Relaxed structures: P63/mmc InSe(0001) on R-3m Ge4As2Te7(0001)

1 cell of InSe(0001) on 1 of Ge4As2Te7(0001), with [2-1-10] along [1-210]; the film is strained by +2.9% and +2.9% in the plane and −1.8% along its normal. The learned potential PET-MAD placed the film on the substrate, for up to three pairs of terminations. DFT then relaxed up to 6 Å on each side of the interface, with the rest of the substrate held and the rest of the film rigid, and the same atoms of each slab alone.

The interface (2 As, 4 Ge, 6 In, 6 Se and 7 Te atoms), relaxed in r2SCAN+rVV10:
25
Lattice="4.1423 0 0 -2.0711 3.5873 0 0 0 60.48" pbc="T T F"
Te 0.001 0.001 7.5
As 0.001 2.392 9.036
Te 2.075 1.198 10.872
Ge 0 0 12.537
Te 0 2.392 14.332
Ge 2.071 1.196 16.045
Te 0 0 17.806
Ge 0 2.392 19.566
Te 2.071 1.196 21.279
Ge 0 0 23.075
Te 0.011 2.385 24.761
As 2.054 1.203 26.61
Te -2.065 3.583 28.125
Se -0.009 2.405 31.183
In 2.062 1.21 32.385
In 2.053 1.214 35.18
Se -0.018 2.41 36.375
Se 2.054 1.21 39.47
In -0.017 2.406 40.672
In -0.016 2.409 43.469
Se 2.055 1.213 44.675
Se -0.016 2.405 47.769
In 2.055 1.209 48.971
In 2.06 1.218 51.768
Se -0.011 2.414 52.974

The strained slab of P63/mmc InSe(0001) alone (6 In and 6 Se atoms), relaxed in r2SCAN+rVV10:
12
Lattice="4.1423 0 0 -2.0711 3.5873 0 0 0 35.84" pbc="T T F"
Se -0.016 2.422 7.018
In 2.055 1.226 8.222
In 2.049 1.216 11.024
Se -0.023 2.412 12.223
Se 2.049 1.212 15.318
In -0.022 2.408 16.52
In -0.02 2.411 19.317
Se 2.051 1.216 20.523
Se -0.02 2.407 23.618
In 2.051 1.211 24.819
In 2.055 1.22 27.616
Se -0.016 2.416 28.822
